Relaxed structures from a DFT study of interstitial H in a stack of amorphous HfO2 between W(110) electrodes

They can include metastable forms and reference structures, such as a clean host or a free molecule. Learned potentials proposed many of the starting structures, and made any amorphous part.

A periodic cell (HHf52O104W80), relaxed in r2SCAN:
237
Lattice="10.3903 0 0 -0.9665 10.9352 0 0.1414 0.2053 28.308" pbc="T T T"
W 7.884 0.462 0.112
W 2.556 1.858 0.121
W -0.115 2.641 0.122
W 4.913 3.914 0.08
W 7.377 5.885 0.109
W 4.434 9.416 0.145
W 1.789 10.102 0.093
W 5.165 1.187 0.168
W 6.115 4.937 2.234
W 3.461 5.655 2.218
W 0.801 6.333 2.162
W 8.558 7.006 2.227
W 5.876 7.676 2.212
W 3.193 8.355 2.249
W 0.533 9.063 2.18
W 8.294 9.714 2.229
W 3.947 0.179 2.322
W 1.282 0.855 2.278
W 9.012 1.526 2.277
W 6.391 2.229 2.281
W 3.72 2.922 2.286
W 1.044 3.595 2.262
W 8.786 4.264 2.278
W 5.641 10.407 2.289
W 7.82 0.514 4.507
W 5.156 1.195 4.521
W 2.487 1.888 4.516
W -0.153 2.55 4.518
W 7.571 3.244 4.52
W 4.921 3.926 4.497
W 2.249 4.621 4.469
W -0.399 5.287 4.482
W 7.326 5.977 4.457
W 4.673 6.651 4.463
W 1.993 7.356 4.468
W -0.652 8.028 4.455
W 7.082 8.712 4.465
W 4.423 9.39 4.483
W 1.748 10.087 4.501
W -0.887 10.759 4.506
W 3.912 0.191 6.744
W 3.709 2.89 6.744
W 8.795 4.256 6.707
W 3.452 5.643 6.719
W 0.807 6.339 6.699
W 8.514 6.992 6.663
W 5.864 7.66 6.674
W 3.177 8.368 6.699
W 0.558 9.056 6.749
W 8.282 9.75 6.731
W 5.631 10.433 6.697
W 1.283 0.861 6.791
W 9.008 1.544 6.793
W 6.393 2.198 6.796
W 1.081 3.567 6.75
W 6.141 4.916 6.758
W 9.594 7.901 8.838
W 4.485 9.423 8.8
W 4.903 3.913 8.893
W 2.296 4.688 8.857
W 9.97 5.28 8.87
W 7.343 5.882 8.867
W 4.603 6.771 8.868
W 7.05 8.722 8.856
W 5.101 1.17 8.983
W -0.075 2.661 8.995
W 2.028 7.354 9.013
W 1.755 10.059 8.968
W -0.829 10.782 8.953
W 7.805 0.444 9.086
W 2.56 1.87 9.183
W 7.681 3.175 9.198
O 5.653 5.487 10.142
O 8.211 8.413 10.602
O 1.798 8.703 10.689
O 1.097 2.315 10.833
O 3.899 1.621 10.883
O 8.045 0.367 11.128
O 7.574 2.972 11.181
Hf -0.208 8.763 11.342
O -0.64 10.822 11.289
Hf 3.812 9.043 11.503
Hf 9.428 1.817 11.569
Hf 0.526 5.17 11.603
Hf 5.954 1.668 11.744
Hf 6.922 9.356 11.989
Hf 2.106 0.905 12.138
Hf 5.383 5.763 12.138
O 5.546 7.847 12.117
O 2.42 5.271 12.239
O -0.006 6.95 12.347
O 5.095 10.452 12.295
O 2.585 10.416 12.45
O 5.291 3.635 12.482
O 7.213 5.579 12.528
O 9.743 3.727 12.562
O 3.069 7.908 13.101
O 8.856 8.782 13.076
O 7.507 1.848 13.321
O 0.036 1.412 13.435
O 2.412 2.464 13.412
Hf 7.721 3.896 13.53
O 0.603 10.297 13.739
O 5.028 1.441 13.762
O 7.096 10.231 13.817
Hf 2.442 6.145 14.04
O 0.497 5.295 14.105
O 4.531 5.59 14.081
Hf 2.347 9.409 14.234
Hf 4.19 3.209 14.265
Hf 9.591 7.129 14.313
Hf 0.653 3.28 14.428
Hf 9.069 10.51 14.406
Hf 6.598 0.478 14.617
O 8.249 5.702 14.82
O 1.168 7.7 14.77
O 6.219 3.713 15.039
O 9.053 3.302 15.067
O 4.208 9.961 15.14
O 2.495 4.316 15.166
O 9.079 8.79 15.623
O 8.638 0.238 15.945
Hf 5.387 6.12 15.924
O 3.446 7.177 15.887
O 6.092 8.028 15.928
O 3.535 2.073 16.024
O 0.839 0.7 16.137
O 1.933 9.533 16.316
O -0.263 6.46 16.41
O 6.38 1.34 16.523
Hf 9.058 4.808 16.538
O 0.496 3.49 16.644
O 4.508 4.445 16.761
Hf 4.241 8.845 16.862
Hf 7.581 9.116 16.948
Hf 2.709 0.616 17.026
O 6.996 5.264 17.05
Hf 1.34 7.555 16.955
Hf 6.196 3.29 17.088
Hf 9.691 1.416 17.221
Hf 2.549 3.954 17.295
O 8.312 2.98 17.609
O 5.805 9.722 17.827
O 2.043 5.857 17.858
O 3.41 10.652 17.941
O 5.064 6.803 17.993
O 2.202 2.177 18.268
O 7.829 7.698 18.294
O 8.398 10.529 18.286
Hf 6.131 0.597 18.496
O 2.953 8.212 18.496
O 0.333 8.265 18.495
O 5.203 2.377 18.636
O 8.996 5.361 18.765
Hf 6.701 6.092 19.022
H 0.426 10.044 19.008
O 1.065 10.788 19.08
O 3.517 4.357 19.202
O 9.961 1.738 19.32
O 6.77 4.112 19.522
Hf 3.392 6.38 19.506
Hf 9.408 7.346 19.616
Hf 8.878 3.545 19.702
O 7.509 1.108 19.87
O 0.697 3.837 19.939
Hf 2.818 9.726 19.851
Hf 1.563 1.989 20.202
O 4.331 10.922 20.283
Hf 8.207 10.876 20.331
Hf 4.884 3.53 20.425
O 5.189 6.029 20.487
O 9.193 9.099 20.639
O 7.579 6.906 20.78
O 3.456 2.017 20.974
O 3.961 8.342 21.009
O 2.353 6.016 21.121
O -0.206 6.527 21.228
O 0.609 0.456 21.349
O 6.603 9.69 21.33
O 9.074 4.289 21.482
O 1.677 9.523 21.504
Hf 0.894 4.876 21.716
Hf 6.556 0.62 21.822
O 6.197 2.579 21.779
Hf 5.812 7.775 21.758
O 8.608 1.16 22.123
O 1.349 2.833 22.244
O 4.24 4.043 22.377
Hf -0.207 9.35 22.403
Hf 8.547 5.931 22.679
O 4.704 0.217 22.786
O 6.487 6.17 22.985
Hf 3.117 9.253 23.047
Hf 10.333 1.488 23.074
Hf 3.511 2.164 23.146
O 9.261 7.79 23.239
Hf 5.99 4.098 23.463
O 4.958 8.491 23.475
O 0.041 5.323 23.612
O 7.955 4.105 23.71
O 9.174 10.509 23.738
O 1.159 8.803 23.872
O 2.062 0.986 24.087
O 5.298 2.311 24.314
O 10.167 2.581 24.715
O 2.849 3.505 24.72
O 2.145 6.501 24.839
Hf 0.242 7.103 24.825
O 6.341 10.894 24.825
O 3.135 9.684 24.997
O 8.633 6.166 25.073
O 5.475 4.877 25.215
Hf 9.14 4.188 25.45
Hf 1.129 10.179 25.645
Hf 3.489 5.354 25.671
O 7.022 8.502 25.729
Hf 5.015 9.222 25.677
Hf 8.199 10.182 25.678
Hf 6.458 1.522 25.823
Hf 1.558 2.376 25.851
Hf 6.721 6.473 25.873
O -0.509 8.84 25.869
O 4.723 7.153 25.997
O 7.633 3.114 26.126
O 0.438 0.427 26.16
O 2.874 0.897 26.678
O 0.502 4.179 26.683
O 4.457 10.992 26.768
O 0.468 6.916 26.986
W 7.73 3.386 28.228
W 4.743 6.936 28.23
W -0.547 8.339 28.152
W 2.478 4.702 28.269
W -0.271 5.478 28.281
W 2.142 7.525 28.264
W 7.201 8.862 28.279
W -0.778 11.087 28.266

A periodic cell (HHf52O104W80), relaxed in r2SCAN:
237
Lattice="10.3903 0 0 -0.9665 10.9352 0 0.1414 0.2053 28.308" pbc="T T T"
W 7.886 0.46 0.116
W 2.559 1.854 0.121
W -0.112 2.638 0.122
W 4.915 3.911 0.081
W 7.378 5.881 0.108
W 4.436 9.414 0.144
W 1.792 10.097 0.094
W 5.168 1.185 0.166
W 6.116 4.936 2.235
W 3.462 5.653 2.218
W 0.802 6.331 2.162
W 8.559 7.004 2.227
W 5.876 7.674 2.212
W 3.195 8.353 2.249
W 0.534 9.061 2.18
W 8.295 9.712 2.23
W 3.948 0.177 2.323
W 1.283 0.853 2.278
W 9.013 1.524 2.277
W 6.391 2.227 2.282
W 3.721 2.92 2.287
W 1.045 3.593 2.262
W 8.787 4.262 2.279
W 5.642 10.405 2.289
W 7.821 0.513 4.508
W 5.157 1.194 4.522
W 2.488 1.888 4.517
W -0.152 2.549 4.518
W 7.571 3.244 4.52
W 4.922 3.925 4.499
W 2.25 4.62 4.47
W -0.398 5.287 4.482
W 7.327 5.977 4.457
W 4.674 6.651 4.464
W 1.993 7.356 4.468
W -0.651 8.027 4.456
W 7.083 8.711 4.466
W 4.424 9.389 4.484
W 1.748 10.086 4.502
W -0.887 10.758 4.507
W 3.912 0.191 6.746
W 3.709 2.89 6.746
W 8.795 4.256 6.706
W 3.452 5.644 6.72
W 0.808 6.34 6.699
W 8.514 6.993 6.664
W 5.863 7.661 6.676
W 3.177 8.369 6.701
W 8.282 9.751 6.732
W 5.631 10.433 6.699
W 1.282 0.861 6.793
W 9.007 1.545 6.793
W 6.392 2.198 6.798
W 1.081 3.567 6.751
W 6.141 4.916 6.76
W 0.558 9.057 6.75
W 9.595 7.902 8.842
W 4.485 9.425 8.803
W 4.904 3.916 8.896
W 2.296 4.691 8.859
W 9.968 5.281 8.867
W 7.343 5.884 8.867
W 4.604 6.773 8.869
W 7.05 8.725 8.857
W 5.1 1.173 8.986
W -0.076 2.662 8.997
W 2.028 7.358 9.014
W 1.755 10.063 8.973
W -0.832 10.786 8.955
W 7.804 0.447 9.089
W 2.56 1.87 9.187
W 7.679 3.177 9.198
O 5.654 5.492 10.148
O 8.212 8.415 10.601
O 1.797 8.711 10.693
O 1.095 2.324 10.838
O 3.907 1.642 10.886
O 8.039 0.378 11.132
O 7.572 2.975 11.181
Hf -0.209 8.775 11.344
O -0.65 10.832 11.292
Hf 3.807 9.055 11.507
Hf 9.423 1.829 11.571
Hf 0.494 5.177 11.59
Hf 5.953 1.674 11.751
Hf 6.919 9.363 11.983
Hf 2.096 0.918 12.147
Hf 5.404 5.767 12.144
O 5.542 7.853 12.118
O 2.388 5.267 12.225
O 5.091 10.46 12.298
O -0.004 6.962 12.352
O 5.322 3.645 12.517
O 7.234 5.596 12.535
O 2.584 10.436 12.456
O 9.733 3.738 12.569
O 3.059 7.928 13.108
O 8.846 8.786 13.071
O 7.5 1.855 13.333
O 0.038 1.423 13.436
O 2.411 2.472 13.428
Hf 7.702 3.901 13.546
O 0.594 10.295 13.727
O 5.025 1.44 13.777
O 7.095 10.24 13.809
Hf 2.432 6.151 14.009
O 0.48 5.314 14.132
O 4.52 5.622 14.075
Hf 2.349 9.435 14.243
Hf 4.182 3.196 14.305
Hf 9.579 7.141 14.309
Hf 0.644 3.298 14.436
Hf 9.064 10.518 14.398
Hf 6.597 0.477 14.625
O 8.249 5.72 14.837
O 1.166 7.708 14.767
O 9.041 3.31 15.072
O 6.204 3.751 15.063
O 2.495 4.343 15.167
O 4.215 9.951 15.151
O 9.08 8.799 15.609
O 8.637 0.23 15.938
Hf 5.381 6.121 15.915
O 3.4 7.187 15.907
O 6.083 8.029 15.919
O 3.558 2.097 16.059
O 0.848 0.729 16.152
O 1.896 9.559 16.32
O 6.405 1.368 16.523
Hf 9.065 4.821 16.548
O -0.268 6.502 16.456
O 0.489 3.554 16.63
O 4.499 4.48 16.784
Hf 1.375 7.564 16.891
Hf 4.244 8.848 16.89
Hf 7.58 9.103 16.935
O 6.983 5.286 17.049
Hf 2.709 0.641 17.103
Hf 6.184 3.311 17.12
Hf 9.684 1.405 17.22
Hf 2.533 4.017 17.305
O 8.322 2.992 17.612
O 5.821 9.714 17.834
O 1.994 5.909 17.914
O 3.463 10.643 17.88
O 5.031 6.854 17.991
O 2.158 2.27 18.248
O 7.818 7.683 18.281
O 8.383 10.516 18.273
O 0.215 8.415 18.411
Hf 6.162 0.6 18.478
O 2.871 8.255 18.519
O 5.171 2.355 18.632
H 0.353 9.364 18.655
O 8.992 5.35 18.768
Hf 6.663 6.099 19.007
O 1.172 10.896 19.102
O 3.53 4.416 19.21
O 9.971 1.71 19.308
O 6.728 4.113 19.464
Hf 3.38 6.441 19.557
Hf 9.355 7.3 19.644
Hf 8.888 3.517 19.701
Hf 2.767 9.829 19.831
O 7.535 1.134 19.855
O 0.67 3.804 19.947
Hf 1.59 1.913 20.168
Hf 8.224 10.859 20.315
O 4.347 10.951 20.259
Hf 4.862 3.513 20.409
O 5.196 6.081 20.493
O 9.203 9.071 20.626
O 7.6 6.9 20.756
O 3.467 2.013 20.969
O 3.958 8.352 21.021
O 2.348 6.001 21.154
O -0.193 6.503 21.208
O 6.614 9.697 21.308
O 0.605 0.421 21.354
O 9.048 4.283 21.476
O 1.675 9.514 21.505
Hf 0.896 4.833 21.71
Hf 6.564 0.64 21.797
O 6.215 2.601 21.76
Hf 5.808 7.796 21.756
O 8.614 1.157 22.114
O 1.362 2.798 22.238
O 4.234 4.037 22.368
Hf -0.2 9.343 22.398
Hf 8.552 5.913 22.687
O 4.713 0.216 22.765
O 6.496 6.163 22.963
Hf 3.125 9.251 23.029
Hf 10.336 1.472 23.071
Hf 3.503 2.164 23.146
O 9.272 7.773 23.224
Hf 5.989 4.099 23.445
O 4.971 8.494 23.476
O 0.042 5.302 23.606
O 7.952 4.096 23.717
O 9.175 10.495 23.739
O 1.166 8.795 23.869
O 2.069 0.971 24.091
O 5.3 2.308 24.301
O 10.17 2.57 24.712
O 2.848 3.496 24.718
O 2.145 6.49 24.841
Hf 0.247 7.095 24.819
O 6.35 10.892 24.839
O 3.143 9.683 24.987
O 8.638 6.158 25.069
O 5.477 4.875 25.201
Hf 9.144 4.178 25.451
Hf 1.138 10.17 25.639
Hf 3.493 5.348 25.671
O 7.026 8.495 25.729
Hf 5.018 9.22 25.674
Hf 8.205 10.172 25.68
Hf 6.452 1.523 25.816
Hf 1.558 2.365 25.853
Hf 6.723 6.466 25.872
O -0.502 8.831 25.863
O 4.726 7.148 25.997
O 7.64 3.1 26.129
O 0.444 0.417 26.159
O 2.876 0.889 26.68
O 0.507 4.174 26.682
O 4.46 10.99 26.767
O 0.471 6.911 26.986
W 7.731 3.383 28.228
W 4.745 6.933 28.228
W -0.544 8.334 28.152
W 2.48 4.697 28.269
W -0.27 5.474 28.28
W 2.144 7.523 28.263
W 7.203 8.859 28.28
W -0.777 11.084 28.265

A periodic cell (HHf52O104W80), relaxed in r2SCAN:
237
Lattice="10.3903 0 0 -0.9665 10.9352 0 0.1414 0.2053 28.308" pbc="T T T"
W 7.883 0.455 0.124
W 2.56 1.854 0.117
W -0.109 2.641 0.12
W 4.916 3.911 0.063
W 7.373 5.875 0.109
W 4.426 9.413 0.139
W 1.79 10.097 0.085
W 5.169 1.187 0.154
W 6.11 4.934 2.224
W 3.456 5.649 2.208
W 0.796 6.327 2.151
W 8.551 7.006 2.216
W 5.868 7.669 2.2
W 3.189 8.348 2.24
W 0.527 9.06 2.167
W 8.289 9.706 2.221
W 3.942 0.174 2.31
W 1.279 0.85 2.269
W 9.009 1.522 2.266
W 6.385 2.228 2.269
W 3.718 2.921 2.275
W 1.04 3.591 2.252
W 8.781 4.26 2.271
W 5.64 10.399 2.273
W 7.318 5.972 4.444
W -0.659 8.021 4.445
W 7.814 0.508 4.49
W 5.15 1.19 4.505
W 2.48 1.884 4.504
W -0.159 2.546 4.505
W 7.566 3.241 4.506
W 4.913 3.92 4.489
W 2.241 4.618 4.459
W -0.404 5.282 4.472
W 4.666 6.644 4.454
W 1.984 7.351 4.458
W 7.076 8.704 4.451
W 4.416 9.382 4.469
W 1.742 10.08 4.488
W -0.893 10.753 4.491
W 3.902 0.187 6.724
W 3.699 2.887 6.73
W 1.073 3.563 6.741
W 8.789 4.254 6.694
W 3.438 5.64 6.711
W 0.794 6.33 6.694
W 8.504 6.984 6.653
W 5.85 7.649 6.663
W 3.166 8.363 6.686
W 0.548 9.051 6.735
W 8.269 9.743 6.709
W 5.622 10.422 6.672
W 1.274 0.853 6.774
W 9.003 1.535 6.773
W 6.384 2.192 6.775
W 6.132 4.908 6.753
W 9.579 7.9 8.82
W 7.029 8.718 8.826
W 4.461 9.415 8.778
W 5.108 1.155 8.934
W 4.873 3.915 8.886
W 2.267 4.691 8.855
W 9.963 5.277 8.873
W 7.331 5.871 8.864
W 4.591 6.762 8.856
W -0.845 10.768 8.945
W -0.084 2.655 8.97
W 2.004 7.351 9.007
W 1.747 10.058 8.963
W 7.787 0.429 9.063
W 2.547 1.845 9.158
W 7.67 3.173 9.154
O 5.622 5.492 10.144
O 8.169 8.396 10.566
O 4.028 1.708 10.732
O 1.746 8.719 10.679
O 1.099 2.295 10.787
O 8.026 0.34 11.084
O 7.527 2.96 11.106
O -0.695 10.798 11.168
Hf -0.275 8.753 11.355
Hf 9.365 1.835 11.53
Hf 3.749 9.044 11.511
Hf 0.533 5.154 11.719
Hf 5.934 1.678 11.755
Hf 6.857 9.327 11.976
O 5.487 7.818 12.071
Hf 1.988 0.892 12.167
O 2.458 5.337 12.222
Hf 5.377 5.701 12.177
O 5.054 10.438 12.196
O -0.048 6.954 12.35
O 2.553 10.487 12.441
O 5.291 3.616 12.502
O 9.699 3.698 12.543
O 7.211 5.555 12.546
O 8.745 8.759 13.035
O 3.04 7.949 13.118
O 0.056 1.345 13.262
O 7.544 1.834 13.265
O 2.431 2.438 13.394
Hf 7.747 3.886 13.581
O 0.503 10.169 13.591
O 5.048 1.42 13.732
O 7.015 10.236 13.805
O 0.537 5.259 14.047
O 4.555 5.584 14.121
Hf 2.451 6.135 14.072
Hf 2.293 9.443 14.231
Hf 9.591 7.115 14.336
Hf 8.992 10.493 14.34
Hf 4.204 3.169 14.403
Hf 0.692 3.111 14.536
Hf 6.576 0.528 14.649
O 8.278 5.668 14.821
O 1.17 7.695 14.765
O 9.081 3.264 15.079
O 6.264 3.574 15.05
O 4.194 9.981 15.093
O 2.498 4.287 15.166
O 9.068 8.8 15.583
O 0.864 1.251 15.708
O 8.775 0.205 15.934
O 3.431 7.18 15.898
O 6.094 8.045 15.917
O 3.588 2.016 16.041
Hf 5.386 6.145 15.979
O 1.844 9.59 16.285
O -0.266 6.492 16.401
O 6.479 1.301 16.562
Hf 9.101 4.798 16.566
O 0.497 3.685 16.684
O 4.533 4.389 16.695
Hf 4.217 8.893 16.827
O 7 5.247 17.045
Hf 1.334 7.588 16.97
Hf 7.57 9.123 16.962
Hf 6.24 3.264 17.14
Hf 2.631 0.624 17.156
Hf 9.85 1.389 17.199
Hf 2.548 4.036 17.309
O 8.378 2.966 17.647
H -0.151 11.056 17.65
O 3.461 10.665 17.846
O 2.051 5.909 17.899
O 5.762 9.625 17.857
O 5.078 6.752 18.005
O 2.082 2.314 18.215
O 7.859 7.698 18.288
O 8.076 10.592 18.338
Hf 6.208 0.546 18.518
O 2.983 8.238 18.476
O 0.38 8.266 18.53
O 5.245 2.339 18.663
O 9.009 5.377 18.77
Hf 6.74 6.081 19.033
O 3.581 4.396 19.176
O 2.36 0.16 19.291
O 10.008 1.702 19.382
O 6.792 4.105 19.502
Hf 3.423 6.423 19.531
Hf 9.441 7.361 19.612
Hf 8.949 3.526 19.691
Hf 2.762 9.78 19.799
O 0.696 3.847 19.942
O 7.493 1.172 19.96
Hf 1.644 1.922 20.178
O 4.342 10.898 20.273
Hf 8.214 10.898 20.339
Hf 4.919 3.574 20.425
O 5.224 6.017 20.506
O 9.158 9.1 20.639
O 7.596 6.899 20.804
O 3.512 2.11 21.017
O 2.37 5.983 21.119
O 3.983 8.311 21.071
O -0.182 6.554 21.248
O 0.64 0.418 21.399
O 6.597 9.703 21.373
O 9.074 4.304 21.481
O 1.687 9.438 21.501
Hf 0.898 4.857 21.691
Hf 6.552 0.644 21.804
O 6.199 2.621 21.837
Hf 5.831 7.794 21.778
O 8.614 1.154 22.18
O 1.374 2.816 22.256
O 4.26 4.101 22.419
Hf -0.188 9.339 22.354
Hf 8.561 5.946 22.659
O 4.685 0.224 22.778
O 6.511 6.192 23.044
Hf 3.133 9.247 23.011
Hf 10.352 1.48 23.067
Hf 3.521 2.203 23.125
O 9.266 7.797 23.26
Hf 6.004 4.113 23.464
O 4.991 8.518 23.519
O 0.039 5.319 23.631
O 7.976 4.122 23.727
O 9.232 10.501 23.77
O 1.17 8.817 23.872
O 2.099 0.999 24.132
O 5.3 2.322 24.34
O 10.206 2.579 24.726
O 2.85 3.531 24.73
O 2.16 6.518 24.837
Hf 0.251 7.109 24.805
O 6.361 10.886 24.854
O 3.138 9.685 24.998
O 8.66 6.183 25.122
O 5.487 4.865 25.248
Hf 9.173 4.193 25.417
Hf 5.013 9.229 25.643
Hf 1.136 10.201 25.579
Hf 8.231 10.167 25.641
Hf 3.497 5.36 25.654
Hf 6.461 1.537 25.804
Hf 1.583 2.38 25.843
O 7.039 8.515 25.826
Hf 6.732 6.463 25.862
O -0.489 8.838 25.883
O 4.739 7.156 26.001
O 7.687 3.082 26.125
O 0.439 0.422 26.18
O 2.878 0.876 26.695
O 0.528 4.194 26.701
O 4.484 10.989 26.769
O 0.486 6.914 26.993
W -0.538 8.337 28.14
W 7.736 3.385 28.214
W 4.741 6.935 28.22
W 7.201 8.848 28.244
W 2.474 4.69 28.257
W -0.277 5.482 28.276
W 2.145 7.529 28.258
W -0.785 11.089 28.257

A periodic cell (HHf52O104W80), relaxed in r2SCAN:
237
Lattice="10.3903 0 0 -0.9665 10.9352 0 0.1414 0.2053 28.308" pbc="T T T"
W 7.881 0.458 0.119
W 5.164 1.199 0.148
W 2.557 1.86 0.12
W -0.114 2.647 0.118
W 4.912 3.915 0.062
W 7.367 5.879 0.1
W 4.422 9.423 0.135
W 1.788 10.104 0.077
W 0.789 6.33 2.143
W 1.032 3.593 2.247
W 6.104 4.937 2.217
W 3.448 5.652 2.204
W 8.543 7.011 2.207
W 5.861 7.673 2.193
W 3.182 8.352 2.234
W 0.521 9.064 2.159
W 8.281 9.709 2.215
W 3.935 0.176 2.306
W 1.271 0.852 2.265
W 9 1.525 2.26
W 6.376 2.229 2.265
W 3.712 2.923 2.274
W 8.772 4.263 2.265
W 5.633 10.401 2.268
W 7.308 5.972 4.438
W 4.657 6.645 4.445
W 1.974 7.351 4.45
W -0.669 8.02 4.435
W 7.065 8.705 4.445
W 7.802 0.508 4.488
W 5.141 1.19 4.501
W 2.47 1.885 4.5
W -0.169 2.545 4.502
W 7.556 3.239 4.504
W 4.905 3.921 4.483
W 2.233 4.619 4.454
W -0.415 5.281 4.464
W 4.406 9.383 4.465
W 1.733 10.081 4.482
W -0.904 10.753 4.486
W 8.491 6.978 6.64
W 3.889 0.183 6.721
W 3.689 2.886 6.726
W 1.058 3.559 6.738
W 8.778 4.251 6.691
W 6.121 4.906 6.745
W 3.428 5.636 6.704
W 0.783 6.326 6.686
W 5.838 7.646 6.656
W 3.158 8.358 6.678
W 0.538 9.045 6.725
W 8.259 9.741 6.701
W 5.607 10.423 6.675
W 1.262 0.851 6.768
W 8.99 1.532 6.775
W 6.373 2.187 6.776
W 2.265 4.672 8.848
W 9.562 7.891 8.8
W 7.015 8.707 8.818
W 4.45 9.401 8.782
W 5.069 1.148 8.944
W 4.873 3.904 8.883
W 9.951 5.265 8.878
W 7.32 5.864 8.856
W 4.581 6.76 8.856
W 1.734 10.026 8.936
W -0.842 10.751 8.938
W -0.104 2.647 8.972
W 1.994 7.335 8.995
W 7.783 0.411 9.062
W 2.521 1.869 9.158
W 7.65 3.16 9.16
O 5.622 5.494 10.139
O 8.135 8.373 10.562
O 1.733 8.681 10.661
O 3.817 1.554 10.81
O 1.051 2.261 10.798
O 8.077 0.26 11.074
O 7.512 2.945 11.105
O -0.623 10.74 11.191
Hf -0.288 8.682 11.329
Hf 9.347 1.794 11.546
Hf 3.735 9.006 11.521
Hf 5.839 1.741 11.705
Hf 0.542 5.106 11.717
Hf 6.837 9.295 11.989
O 5.461 7.789 12.085
Hf 2.019 0.861 12.155
Hf 5.299 5.666 12.177
O 5.039 10.426 12.226
O 2.451 5.29 12.262
O 5.101 3.599 12.375
O -0.067 6.895 12.354
O 2.513 10.383 12.447
O 9.691 3.667 12.566
O 7.125 5.473 12.596
O 8.735 8.717 13.021
O 3.003 7.879 13.117
O 7.479 1.822 13.22
O 0.001 1.308 13.306
O 2.367 2.438 13.389
O 4.938 1.409 13.608
Hf 7.786 3.845 13.594
O 0.52 10.218 13.703
O 6.986 10.211 13.833
O 0.514 5.227 14.069
O 4.494 5.531 14.143
Hf 2.419 6.111 14.105
Hf 4.12 3.159 14.344
Hf 2.266 9.383 14.252
Hf 8.982 10.407 14.319
Hf 9.561 7.04 14.359
Hf 6.435 0.46 14.506
Hf 0.671 3.087 14.544
O 1.125 7.679 14.789
O 6.195 3.518 14.919
O 8.243 5.6 14.867
O 4.146 9.915 15.063
O 9.07 3.191 15.155
O 2.422 4.219 15.244
O 9.001 8.683 15.569
O 1.065 1.429 15.794
O 3.384 7.161 15.923
O 6.08 8.052 15.923
O 9.027 0.137 15.988
O 3.87 1.944 16.009
Hf 5.339 6.149 16.019
O 1.882 9.585 16.334
O 6.575 1.152 16.443
O -0.262 6.414 16.414
O 4.455 4.38 16.684
Hf 9.031 4.767 16.652
Hf 6.11 3.128 16.926
O 0.408 3.668 16.862
Hf 4.171 8.908 16.866
Hf 1.284 7.603 16.993
Hf 7.54 9.122 16.974
Hf 2.728 0.662 17.147
O 6.895 5.12 17.087
Hf 9.905 1.512 17.168
Hf 2.49 4.14 17.391
H 0.782 0.153 17.641
O 8.242 2.912 17.69
O 3.591 10.726 17.853
O 2.008 5.973 18.022
O 5.034 6.74 17.978
O 5.722 9.485 17.952
O 2.286 2.361 18.238
O 7.836 7.667 18.273
O 0.241 8.317 18.434
O 7.741 10.733 18.39
Hf 6.525 0.512 18.491
O 5.394 2.299 18.618
O 2.948 8.306 18.553
O 8.942 5.331 18.795
Hf 6.71 6.074 19.056
O 2.407 0.167 19.235
O 3.714 4.481 19.247
O 10.071 1.723 19.336
Hf 3.437 6.507 19.603
Hf 9.425 7.35 19.611
Hf 8.831 3.459 19.747
O 6.808 4.191 19.823
Hf 2.903 9.918 19.818
O 0.809 3.85 19.937
O 7.598 1.396 20.049
Hf 1.671 1.939 20.162
O 4.542 11.001 20.238
Hf 4.949 3.357 20.356
Hf 8.256 10.965 20.367
O 5.268 6.37 20.496
O 9.192 9.14 20.586
O 7.667 6.925 20.817
O 3.549 1.981 21.009
O 4.02 8.493 21.148
O 2.417 6.06 21.196
O -0.126 6.563 21.216
O 0.685 0.442 21.379
O 6.689 9.772 21.364
O 9.181 4.288 21.492
O 1.726 9.52 21.48
Hf 0.955 4.858 21.676
Hf 5.903 7.879 21.79
Hf 6.622 0.662 21.867
O 6.181 2.596 21.927
O 8.696 1.169 22.216
O 1.46 2.823 22.254
O 4.258 4.086 22.341
Hf -0.141 9.344 22.307
Hf 8.598 5.955 22.623
O 4.734 0.24 22.78
O 6.541 6.233 23.02
Hf 3.154 9.269 23
Hf 0.059 1.485 23.083
Hf 3.565 2.215 23.121
O 9.299 7.805 23.224
Hf 5.993 4.179 23.409
O 5.031 8.562 23.548
O 0.058 5.33 23.628
O 7.97 4.147 23.7
O 1.196 8.825 23.849
O 9.301 10.495 23.758
O 2.124 1.019 24.13
O 5.295 2.38 24.365
O 10.238 2.609 24.71
O 2.865 3.56 24.726
O 2.172 6.54 24.847
Hf 0.264 7.128 24.787
O 6.383 10.93 24.828
O 3.145 9.716 25.007
O 8.672 6.212 25.107
O 5.493 4.913 25.205
Hf 9.184 4.219 25.372
Hf 5.019 9.255 25.631
Hf 1.144 10.219 25.555
Hf 8.25 10.188 25.616
Hf 3.509 5.381 25.654
Hf 6.469 1.579 25.789
Hf 1.608 2.413 25.846
Hf 6.744 6.491 25.844
O 7.052 8.547 25.835
O -0.478 8.852 25.869
O 4.748 7.184 26.002
O 7.719 3.098 26.113
O 0.445 0.444 26.17
O 2.886 0.887 26.691
O 0.517 4.2 26.698
O 4.524 11.014 26.771
O 0.484 6.921 26.988
W -0.537 8.345 28.132
W 7.732 3.39 28.205
W 4.743 6.944 28.213
W 7.204 8.855 28.229
W -0.789 11.097 28.248
W 2.472 4.697 28.254
W -0.283 5.488 28.269
W 2.143 7.533 28.251
